Relaxed structures from a DFT study of SiCl2 adsorbed on TiN(111), with a full layer of NH in the places of the next N

They can include metastable forms and reference structures, such as a clean host or a free molecule. Learned potentials proposed many of the starting structures, and made any amorphous part.

A slab (Cl2H12N48O12SiTi48), relaxed in rev-vdW-DF2 with the first 48 atoms held:
123
Lattice="10.362 0 0 -5.181 8.9737 0 0 0 31.0434" pbc="T T F"
O 1.727 0 5.007
O 6.908 0 5.007
O -0.863 1.496 5.007
O 4.317 1.496 5.007
O 1.727 2.991 5.007
O 6.908 2.991 5.007
O -0.863 4.487 5.007
O 4.317 4.487 5.007
O -3.454 5.982 5.007
O 1.727 5.982 5.007
O -0.863 7.479 5.007
O 4.317 7.479 5.007
Ti 3.454 0 5.958
Ti 8.635 0 5.958
Ti 0.863 1.496 5.958
Ti 6.045 1.496 5.958
Ti -1.727 2.991 5.958
Ti 3.454 2.991 5.958
Ti 0.863 4.487 5.958
Ti 6.045 4.487 5.958
Ti -1.727 5.982 5.958
Ti 3.454 5.982 5.958
Ti -4.317 7.479 5.958
Ti 0.863 7.479 5.958
N 0 0 7.18
N 5.181 0 7.18
N 2.591 1.496 7.18
N 7.772 1.496 7.18
N 0 2.991 7.18
N 5.181 2.991 7.18
N -2.591 4.487 7.18
N 2.591 4.487 7.18
N 0 5.982 7.18
N 5.181 5.982 7.18
N -2.591 7.479 7.18
N 2.591 7.479 7.18
Ti 1.727 0 8.401
Ti 6.908 0 8.401
Ti -0.863 1.496 8.401
Ti 4.317 1.496 8.401
Ti 1.727 2.991 8.401
Ti 6.908 2.991 8.401
Ti -0.863 4.487 8.401
Ti 4.317 4.487 8.401
Ti -3.454 5.982 8.401
Ti 1.727 5.982 8.401
Ti -0.863 7.479 8.401
Ti 4.317 7.479 8.401
N 3.462 0 9.629
N 8.636 0 9.626
N 0.86 1.502 9.63
N 6.052 1.495 9.626
N -1.731 3 9.626
N 3.454 2.991 9.628
N 0.859 4.493 9.625
N 6.04 4.483 9.624
N -1.728 5.985 9.628
N 3.452 5.976 9.625
N 0.872 7.479 9.625
N 6.042 7.474 9.63
Ti 0.003 0.001 10.852
Ti 5.199 0.001 10.87
Ti 2.588 1.49 10.856
Ti 7.79 1.505 10.857
Ti -0.009 3.008 10.868
Ti 5.183 2.973 10.856
Ti 2.571 4.478 10.858
Ti 7.752 4.501 10.859
Ti 0 6.003 10.857
Ti 5.174 5.97 10.87
Ti -2.593 7.487 10.857
Ti 2.611 7.469 10.857
N 1.727 0.001 12.076
N 6.929 0.001 12.075
N 4.325 1.499 12.068
N 9.493 1.502 12.068
N 1.725 2.994 12.069
N 6.909 2.994 12.077
N -0.873 4.508 12.078
N 4.307 4.467 12.077
N 1.729 5.98 12.078
N 6.906 5.981 12.069
N -0.856 7.478 12.068
N 4.312 7.474 12.069
Ti 3.528 0.003 13.242
Ti 0.832 1.547 13.226
Ti 6.012 7.428 13.226
Ti 8.593 0.001 13.26
Ti 6.049 1.509 13.312
Ti -1.728 2.993 13.317
Ti 3.478 3.024 13.263
Ti 0.871 4.487 13.32
Ti 6.052 4.493 13.32
Ti -1.706 5.957 13.263
Ti 3.452 5.987 13.318
Ti 0.867 7.471 13.31
N 5.197 0 14.382
N 7.789 1.489 14.398
N -0.001 2.994 14.376
N 5.167 2.981 14.397
N -2.591 4.515 14.399
N 2.59 4.459 14.399
N -0.015 5.993 14.396
N 5.179 5.979 14.377
N 2.607 7.485 14.399
N 2.509 1.308 14.545
N -2.671 7.664 14.543
N -5.055 8.972 14.578
H 2.796 2.013 15.238
H -2.383 6.961 15.238
H 4.529 8.963 15.256
H 7.737 1.49 15.421
H 0.08 2.886 15.395
H 5.179 3.035 15.42
H -2.564 4.469 15.423
H 2.614 4.492 15.424
H -0.002 5.929 15.419
H 5.26 6.077 15.397
H 2.551 7.472 15.422
H -0.03 8.969 15.406
Si 1.633 -0.001 15.515
Cl 1.333 1.515 17.119
Cl -3.845 7.456 17.119

A slab (Cl2H12N48O12SiTi48), relaxed in vdW-DF2 with the first 48 atoms held:
123
Lattice="10.6041 0 0 -5.3021 9.1834 0 0 0 31.7688" pbc="T T F"
O 1.768 0 5.124
O 7.069 0 5.124
O -0.883 1.531 5.124
O 4.418 1.531 5.124
O 1.768 3.061 5.124
O 7.069 3.061 5.124
O -0.883 4.592 5.124
O 4.418 4.592 5.124
O -3.535 6.122 5.124
O 1.768 6.122 5.124
O -0.883 7.653 5.124
O 4.418 7.653 5.124
Ti 3.534 0 6.098
Ti 8.837 0 6.098
Ti 0.883 1.531 6.098
Ti 6.186 1.531 6.098
Ti -1.768 3.061 6.098
Ti 3.534 3.061 6.098
Ti 0.883 4.592 6.098
Ti 6.186 4.592 6.098
Ti -1.768 6.122 6.098
Ti 3.534 6.122 6.098
Ti -4.418 7.653 6.098
Ti 0.883 7.653 6.098
N 0 0 7.348
N 5.302 0 7.348
N 2.651 1.531 7.348
N 7.953 1.531 7.348
N 0 3.061 7.348
N 5.302 3.061 7.348
N -2.651 4.592 7.348
N 2.651 4.592 7.348
N 0 6.122 7.348
N 5.302 6.122 7.348
N -2.651 7.653 7.348
N 2.651 7.653 7.348
Ti 1.768 0 8.597
Ti 7.069 0 8.597
Ti -0.883 1.531 8.597
Ti 4.418 1.531 8.597
Ti 1.768 3.061 8.597
Ti 7.069 3.061 8.597
Ti -0.883 4.592 8.597
Ti 4.418 4.592 8.597
Ti -3.535 6.122 8.597
Ti 1.768 6.122 8.597
Ti -0.883 7.653 8.597
Ti 4.418 7.653 8.597
N 8.838 0 9.849
N 6.195 1.53 9.848
N -1.772 3.071 9.848
N 0.878 4.599 9.848
N 6.18 4.586 9.847
N 3.532 6.114 9.848
N 0.893 7.654 9.848
N 3.544 0 9.853
N 0.879 1.538 9.854
N 3.534 3.06 9.851
N -1.769 6.125 9.851
N 6.182 7.647 9.854
Ti 0.004 0.001 11.099
Ti 5.325 0.001 11.128
Ti 2.647 1.522 11.104
Ti 7.979 1.544 11.107
Ti 5.304 3.034 11.107
Ti -0.013 3.083 11.124
Ti 2.623 4.578 11.11
Ti 7.925 4.608 11.11
Ti 5.29 6.103 11.125
Ti 0.001 6.15 11.108
Ti 2.678 7.639 11.107
Ti -2.656 7.665 11.106
N 1.765 0 12.357
N 7.093 0 12.353
N -0.885 1.535 12.35
N 4.423 1.531 12.351
N 1.764 3.061 12.351
N 7.07 3.063 12.358
N -0.895 4.614 12.355
N 4.407 4.569 12.354
N 1.768 6.119 12.359
N 7.065 6.122 12.351
N 4.416 7.649 12.351
N -0.879 7.654 12.351
Ti 0.85 1.588 13.534
Ti 6.15 7.594 13.536
Ti 3.616 0.002 13.559
Ti 8.774 0 13.555
Ti 6.188 1.55 13.633
Ti 3.57 3.112 13.556
Ti 8.833 3.058 13.641
Ti 0.896 4.591 13.645
Ti 6.199 4.598 13.644
Ti -1.737 6.08 13.555
Ti 3.528 6.131 13.641
Ti 0.884 7.639 13.632
N 5.322 -0.001 14.698
N 7.971 1.523 14.711
N -0.004 3.069 14.689
N 5.287 3.051 14.711
N -2.652 4.618 14.711
N 2.65 4.564 14.712
N -0.016 6.132 14.709
N 5.298 6.112 14.692
N 2.667 7.659 14.712
N 2.557 1.312 14.887
N -2.747 7.864 14.873
N -5.146 9.179 14.919
H 2.862 2.013 15.563
H -2.436 7.173 15.556
H 4.682 9.182 15.585
H 7.937 1.513 15.731
H 0.063 2.978 15.704
H 5.284 3.095 15.73
H -2.623 4.598 15.731
H 2.676 4.575 15.732
H -0.019 6.081 15.728
H 5.36 6.192 15.708
H 2.63 7.662 15.731
H -0.017 9.182 15.717
Si 1.668 0.001 15.874
Cl 1.332 1.557 17.5
Cl -3.896 7.646 17.513
